Relaxed structures from a DFT study of the N-terminated rock-salt TaN(111) / CsCl-type NiAl(110) junction

They can include metastable forms and reference structures, such as a clean host or a free molecule. Learned potentials proposed many of the starting structures, and made any amorphous part.

The stack (38 Al, 44 N, 38 Ni and 44 Ta atoms), relaxed in r2SCAN under constraints:
164
Lattice="8.1626 0 0 0.2938 11.3244 0 0 0 32" pbc="T T F"
Ta 1.582 0.407 6.5
Ta 6.803 1.437 6.5
Ta 3.861 2.466 6.5
Ta 0.92 3.496 6.5
Ta 6.141 4.525 6.5
Ta 3.199 5.555 6.5
Ta 0.258 6.584 6.5
Ta 5.479 7.614 6.5
Ta 2.537 8.643 6.5
Ta 7.758 9.673 6.5
Ta 4.817 10.702 6.5
N 3.342 0.742 7.765
N 0.4 1.772 7.765
N 5.621 2.801 7.765
N 2.68 3.831 7.765
N 7.901 4.86 7.765
N 4.959 5.89 7.765
N 2.018 6.919 7.765
N 7.239 7.949 7.765
N 4.297 8.978 7.765
N 1.356 10.008 7.765
N 6.577 11.037 7.765
Ta 8.044 0.048 9.03
Ta 5.102 1.077 9.03
Ta 2.16 2.107 9.03
Ta 7.382 3.136 9.03
Ta 4.44 4.166 9.03
Ta 1.499 5.195 9.03
Ta 6.72 6.225 9.03
Ta 3.778 7.254 9.03
Ta 0.837 8.284 9.03
Ta 6.058 9.313 9.03
Ta 3.116 10.343 9.03
N 3.281 5.488 10.148
N 7.878 9.594 10.231
N 1.713 0.292 10.275
N 6.682 1.557 10.321
N 3.877 2.406 10.272
N 0.97 3.547 10.318
N 6.236 4.506 10.279
N 0.283 6.577 10.301
N 5.672 7.5 10.294
N 2.464 8.733 10.332
N 4.828 10.804 10.314
Ta 0.391 1.688 11.385
Ta 4.374 8.884 11.351
Ta 2.21 6.848 11.48
Ta 6.719 11.028 11.481
Ta 2.787 3.936 11.592
Ta 4.895 5.826 11.576
Ta 5.492 2.894 11.702
Ta 7.923 4.908 11.727
Ta 7.356 8.061 11.699
Ta 1.269 10.092 11.739
Ta 3.299 0.804 11.761
N 3.162 10.237 12.715
N 5.224 1.04 12.813
N 2.025 2.19 12.778
N 7.355 2.987 12.786
N 6.598 6.394 12.769
N 3.839 7.28 12.838
N 1.048 8.217 12.786
N 5.993 9.412 12.769
N 1.708 5.303 12.914
N 7.944 0.282 12.953
N 4.311 4.385 13.05
Ta 0.891 3.597 13.94
Ta 6.284 4.584 13.944
Ta 3.896 2.468 13.986
Ta 0.257 6.606 13.997
Ta 7.832 9.672 14.013
Ta 1.665 0.345 14.097
Ta 4.704 10.827 14.101
Ta 5.591 7.772 14.195
Ta 2.567 8.784 14.17
Ta 6.907 1.445 14.43
Ta 3.263 5.521 14.609
N 5.642 2.895 15.049
N 7.994 4.883 15.15
N 5.124 6.024 15.143
N 4.349 9.016 15.075
N 2.62 3.732 15.247
N 2.027 6.98 15.219
N 7.334 7.961 15.191
N 6.531 11.001 15.178
N 3.416 0.82 15.251
N 0.502 1.87 15.292
N 1.41 10.011 15.392
Al 1.557 2.863 16.743
Ni 1.51 0.038 16.906
Al 5.621 2.981 16.913
Al 1.583 6.127 16.925
Ni 3.625 1.459 17.012
Ni 7.684 1.617 17.011
Ni 3.397 4.42 16.987
Ni 7.685 4.619 16.997
Al 5.495 5.938 16.968
Ni 7.601 7.392 17.02
Al 1.25 8.98 16.981
Al 6.027 11.27 16.959
Ni 5.601 1.497 18.813
Ni 1.51 4.447 18.812
Ni 5.591 4.465 18.828
Al 3.714 8.675 18.833
Al 3.426 0.106 18.863
Al 7.659 0.141 18.874
Ni 1.492 1.597 18.871
Al 3.562 2.985 18.923
Al 7.625 3.055 18.906
Al 3.559 5.906 18.887
Ni 1.549 7.418 18.881
Al 7.676 5.907 18.96
Ni 5.659 7.299 18.957
Al 7.65 8.727 18.973
Ni 1.714 10.052 19.03
Ni 5.736 10.103 19.01
Al 5.508 0.215 20.946
Ni 3.489 1.605 20.937
Ni 7.584 1.617 20.917
Al 1.503 3.032 20.908
Al 5.581 3.021 20.902
Ni 3.574 4.441 20.918
Ni 7.673 4.442 20.95
Al 5.644 5.846 20.932
Al 1.574 5.863 20.91
Ni 3.654 7.272 20.935
Ni 3.727 10.106 20.935
Ni 7.807 10.133 20.946
Al 1.432 0.216 20.961
Ni 7.726 7.273 20.965
Al 1.646 8.684 20.985
Al 5.715 8.685 20.983
Al 3.467 0.199 22.97
Al 7.548 0.199 22.97
Ni 1.463 1.615 22.97
Ni 5.544 1.615 22.97
Al 3.54 3.03 22.97
Al 7.622 3.03 22.97
Ni 1.536 4.446 22.97
Ni 5.618 4.446 22.97
Al 3.614 5.861 22.97
Al 7.695 5.861 22.97
Ni 1.61 7.277 22.97
Ni 5.691 7.277 22.97
Al 3.687 8.693 22.97
Al 7.769 8.693 22.97
Ni 1.683 10.108 22.97
Ni 5.765 10.108 22.97
Al 1.426 0.199 25.003
Al 5.508 0.199 25.003
Ni 3.504 1.615 25.003
Ni 7.585 1.615 25.003
Al 1.5 3.03 25.003
Al 5.581 3.03 25.003
Ni 3.577 4.446 25.003
Ni 7.658 4.446 25.003
Al 1.573 5.861 25.003
Al 5.654 5.861 25.003
Ni 3.651 7.277 25.003
Ni 7.732 7.277 25.003
Al 1.647 8.693 25.003
Al 5.728 8.693 25.003
Ni 3.724 10.108 25.003
Ni 7.805 10.108 25.003

The stack (40 Al, 44 N, 40 Ni and 44 Ta atoms), relaxed in r2SCAN under constraints:
168
Lattice="8.1626 0 0 0.2938 11.3244 0 0 0 32" pbc="T T F"
Ta 1.582 0.407 6.5
Ta 6.803 1.437 6.5
Ta 3.861 2.466 6.5
Ta 0.92 3.496 6.5
Ta 6.141 4.525 6.5
Ta 3.199 5.555 6.5
Ta 0.258 6.584 6.5
Ta 5.479 7.614 6.5
Ta 2.537 8.643 6.5
Ta 7.758 9.673 6.5
Ta 4.817 10.702 6.5
N 3.342 0.742 7.765
N 0.4 1.772 7.765
N 5.621 2.801 7.765
N 2.68 3.831 7.765
N 7.901 4.86 7.765
N 4.959 5.89 7.765
N 2.018 6.919 7.765
N 7.239 7.949 7.765
N 4.297 8.978 7.765
N 1.356 10.008 7.765
N 6.577 11.037 7.765
Ta 8.044 0.048 9.03
Ta 5.102 1.077 9.03
Ta 2.16 2.107 9.03
Ta 7.382 3.136 9.03
Ta 4.44 4.166 9.03
Ta 1.499 5.195 9.03
Ta 6.72 6.225 9.03
Ta 3.778 7.254 9.03
Ta 0.837 8.284 9.03
Ta 6.058 9.313 9.03
Ta 3.116 10.343 9.03
N 5.541 7.547 10.205
N 1.638 0.3 10.334
N 6.798 1.177 10.319
N 3.874 2.465 10.302
N 1.16 3.522 10.261
N 6.034 4.681 10.305
N 3.231 5.467 10.281
N 0.373 6.642 10.335
N 2.566 8.672 10.338
N 7.873 9.663 10.299
N 4.816 10.739 10.324
Ta 0.358 1.881 11.375
Ta 5.791 2.807 11.355
Ta 7.897 4.768 11.364
Ta 4.875 6.063 11.646
Ta 7.13 7.984 11.606
Ta 4.462 8.911 11.612
Ta 3.293 0.842 11.705
Ta 2.2 6.894 11.693
Ta 6.572 10.837 11.703
Ta 2.746 3.796 11.756
Ta 1.332 10.029 11.81
N 5.171 1.151 12.665
N 4.62 4.19 12.717
N 6.802 6.138 12.718
N 8.001 0.231 12.788
N 1.937 2.079 12.842
N 7.411 3.146 12.762
N 1.373 5.141 12.75
N 0.823 8.159 12.762
N 3.226 10.3 12.857
N 3.976 7.434 13.121
N 6.032 9.087 13.118
Ta 3.888 2.451 13.931
Ta 3.247 5.548 13.937
Ta 7.913 9.641 14.021
Ta 6.761 1.316 14.128
Ta 6.136 4.54 14.144
Ta 4.969 10.805 14.095
Ta 1.563 0.368 14.16
Ta 1.101 3.472 14.179
Ta 0.538 6.548 14.157
Ta 2.488 8.673 14.181
Ta 5.46 7.771 14.743
N 5.673 2.806 15.047
N 7.93 4.795 15.065
N 5.036 5.855 15.112
N 7.419 7.821 15.095
N 3.374 0.847 15.153
N 0.361 1.778 15.232
N 2.77 3.829 15.258
N 6.694 10.945 15.324
N 2.218 6.852 15.358
N 4.243 9.242 15.423
N 1.384 10.042 15.388
Al 3.424 1.606 16.934
Al 7.58 4.603 16.943
Al 7.627 1.747 16.982
Ni 5.582 3.067 16.987
Al 3.475 4.47 16.958
Ni 5.382 5.985 17.022
Al 3.35 7.375 17.002
Al 7.491 7.473 16.975
Al 3.624 10.201 17.001
Al 7.593 10.237 16.957
Ni 1.312 0.182 17.15
Ni 5.503 0.361 17.104
Ni 1.48 3.136 17.08
Ni 1.366 6.14 17.074
Ni 1.46 8.97 17.126
Ni 5.4 8.653 17.19
Ni 3.44 3.099 18.942
Ni 7.533 3.158 18.93
Ni 7.564 5.988 18.913
Ni 3.364 0.297 18.97
Ni 7.455 0.311 18.97
Al 1.37 1.716 19.029
Al 5.448 1.733 19.031
Al 5.5 4.537 18.985
Al 1.421 4.57 18.993
Ni 3.459 5.935 18.957
Ni 3.513 8.79 19.008
Ni 7.608 8.831 18.966
Al 5.628 10.222 19.041
Al 5.535 7.34 19.087
Al 1.45 7.414 19.062
Al 1.558 10.223 19.127
Al 3.384 1.722 21.031
Al 7.462 1.735 21.026
Ni 1.368 3.143 21.044
Ni 5.454 3.144 21.044
Al 3.453 4.537 21.019
Al 7.54 4.559 21.01
Al 3.53 7.368 21.044
Al 7.608 7.377 21.03
Al 3.609 10.221 21.049
Al 7.68 10.215 21.046
Ni 1.292 0.329 21.078
Ni 5.394 0.316 21.052
Ni 5.529 5.937 21.059
Ni 1.464 5.954 21.053
Ni 1.543 8.788 21.079
Ni 5.612 8.799 21.064
Ni 3.347 0.305 23.074
Ni 7.428 0.305 23.074
Al 1.343 1.72 23.074
Al 5.424 1.72 23.074
Ni 3.42 3.136 23.074
Ni 7.501 3.136 23.074
Al 1.416 4.551 23.074
Al 5.498 4.551 23.074
Ni 3.494 5.967 23.074
Ni 7.575 5.967 23.074
Al 1.49 7.383 23.074
Al 5.571 7.383 23.074
Ni 3.567 8.798 23.074
Ni 7.648 8.798 23.074
Al 1.563 10.214 23.074
Al 5.644 10.214 23.074
Ni 1.306 0.305 25.107
Ni 5.387 0.305 25.107
Al 3.383 1.72 25.107
Al 7.465 1.72 25.107
Ni 1.379 3.136 25.107
Ni 5.461 3.136 25.107
Al 3.457 4.551 25.107
Al 7.538 4.551 25.107
Ni 1.453 5.967 25.107
Ni 5.534 5.967 25.107
Al 3.53 7.383 25.107
Al 7.612 7.383 25.107
Ni 1.526 8.798 25.107
Ni 5.608 8.798 25.107
Al 3.604 10.214 25.107
Al 7.685 10.214 25.107

One of the parted halves (44 N and 44 Ta atoms), relaxed in r2SCAN with the first 33 atoms held:
88
Lattice="8.1626 0 0 0.2938 11.3244 0 0 0 32" pbc="T T F"
Ta 1.582 0.407 6.5
Ta 6.803 1.437 6.5
Ta 3.861 2.466 6.5
Ta 0.92 3.496 6.5
Ta 6.141 4.525 6.5
Ta 3.199 5.555 6.5
Ta 0.258 6.584 6.5
Ta 5.479 7.614 6.5
Ta 2.537 8.643 6.5
Ta 7.758 9.673 6.5
Ta 4.817 10.702 6.5
N 3.342 0.742 7.765
N 0.4 1.772 7.765
N 5.621 2.801 7.765
N 2.68 3.831 7.765
N 7.901 4.86 7.765
N 4.959 5.89 7.765
N 2.018 6.919 7.765
N 7.239 7.949 7.765
N 4.297 8.978 7.765
N 1.356 10.008 7.765
N 6.577 11.037 7.765
Ta 8.044 0.048 9.03
Ta 5.102 1.077 9.03
Ta 2.16 2.107 9.03
Ta 7.382 3.136 9.03
Ta 4.44 4.166 9.03
Ta 1.499 5.195 9.03
Ta 6.72 6.225 9.03
Ta 3.778 7.254 9.03
Ta 0.837 8.284 9.03
Ta 6.058 9.313 9.03
Ta 3.116 10.343 9.03
N 1.007 3.437 10.246
N 6.221 4.467 10.173
N 7.901 9.652 10.218
N 1.569 0.328 10.253
N 6.849 1.461 10.322
N 3.942 2.397 10.252
N 3.343 5.417 10.291
N 0.23 6.714 10.304
N 5.632 7.474 10.313
N 2.479 8.779 10.335
N 4.698 10.84 10.332
Ta 2.15 6.854 11.35
Ta 7.983 4.894 11.416
Ta 4.394 8.909 11.374
Ta 6.535 10.906 11.443
Ta 3.173 0.858 11.636
Ta 0.533 1.797 11.624
Ta 5.585 2.935 11.617
Ta 2.741 3.686 11.602
Ta 5.128 5.689 11.606
Ta 7.321 8.154 11.675
Ta 1.283 10.088 11.745
N 3.886 7.173 12.723
N 7.809 0.246 12.814
N 5.055 1.098 12.813
N 7.466 3.175 12.808
N 1.567 5.191 12.752
N 6.836 6.33 12.787
N 0.996 8.16 12.795
N 3.182 10.275 12.808
N 4.285 4.135 12.949
N 5.892 9.344 12.861
N 2.152 2.267 13.037
Ta 1.52 0.445 14.024
Ta 6.133 4.567 13.973
Ta 7.803 9.721 13.962
Ta 6.779 1.396 14.328
Ta 3.193 5.619 14.261
Ta 0.191 6.688 14.26
Ta 5.426 7.714 14.29
Ta 2.387 8.79 14.252
Ta 4.74 10.752 14.305
Ta 3.834 2.531 14.412
Ta 0.867 3.521 14.379
N 4.986 5.946 15.022
N 3.338 0.783 15.145
N 0.355 1.829 15.146
N 5.645 2.843 15.075
N 7.92 4.936 15.079
N 2.044 6.942 15.071
N 7.204 7.99 15.085
N 4.253 8.993 15.123
N 1.354 10.083 15.148
N 6.509 11.059 15.094
N 2.66 3.929 15.198

One of the parted halves (40 Al and 40 Ni atoms), relaxed in r2SCAN with the first 32 atoms held:
80
Lattice="8.1626 0 0 0.2938 11.3244 0 0 0 32" pbc="T T F"
Ni 1.496 1.083 22.989
Ni 5.578 1.083 22.989
Al 3.574 2.499 22.989
Al 7.655 2.499 22.989
Ni 1.57 3.914 22.989
Ni 5.651 3.914 22.989
Al 3.647 5.33 22.989
Al 7.728 5.33 22.989
Ni 1.643 6.745 22.989
Ni 5.725 6.745 22.989
Al 3.721 8.161 22.989
Al 7.802 8.161 22.989
Ni 1.717 9.576 22.989
Ni 5.798 9.576 22.989
Al 3.794 10.992 22.989
Al 7.875 10.992 22.989
Ni 3.537 1.083 25.021
Ni 7.618 1.083 25.021
Al 1.533 2.499 25.021
Al 5.614 2.499 25.021
Ni 3.61 3.914 25.021
Ni 7.692 3.914 25.021
Al 1.606 5.33 25.021
Al 5.688 5.33 25.021
Ni 3.684 6.745 25.021
Ni 7.765 6.745 25.021
Al 1.68 8.161 25.021
Al 5.761 8.161 25.021
Ni 3.757 9.576 25.021
Ni 7.839 9.576 25.021
Al 1.753 10.992 25.021
Al 5.835 10.992 25.021
Al 1.532 2.499 16.824
Al 5.614 2.499 16.824
Al 1.606 5.33 16.824
Al 5.687 5.33 16.824
Al 1.679 8.161 16.824
Al 5.76 8.161 16.824
Al 1.752 10.992 16.824
Al 5.834 10.992 16.824
Ni 3.536 1.083 16.999
Ni 7.617 1.083 16.999
Ni 3.61 3.914 16.999
Ni 7.691 3.914 16.999
Ni 3.683 6.745 16.999
Ni 7.764 6.745 16.999
Ni 3.756 9.576 16.999
Ni 7.837 9.576 16.999
Ni 1.495 1.083 18.948
Ni 5.577 1.083 18.948
Al 3.573 2.499 18.923
Al 7.655 2.499 18.923
Ni 1.569 3.914 18.948
Ni 5.651 3.914 18.948
Al 3.647 5.33 18.923
Al 7.728 5.33 18.923
Ni 1.643 6.745 18.948
Ni 5.724 6.745 18.949
Al 3.72 8.161 18.923
Al 7.801 8.161 18.923
Ni 1.716 9.576 18.948
Ni 5.797 9.577 18.948
Al 3.794 10.992 18.923
Al 7.875 10.992 18.923
Ni 3.537 1.083 20.956
Ni 7.618 1.083 20.956
Al 1.533 2.499 20.964
Al 5.614 2.499 20.964
Ni 3.61 3.914 20.955
Ni 7.692 3.914 20.956
Al 1.606 5.33 20.964
Al 5.688 5.33 20.964
Ni 3.684 6.745 20.956
Ni 7.765 6.745 20.956
Al 1.68 8.161 20.964
Al 5.761 8.161 20.964
Ni 3.757 9.576 20.956
Ni 7.839 9.577 20.956
Al 1.753 10.992 20.964
Al 5.835 10.992 20.964
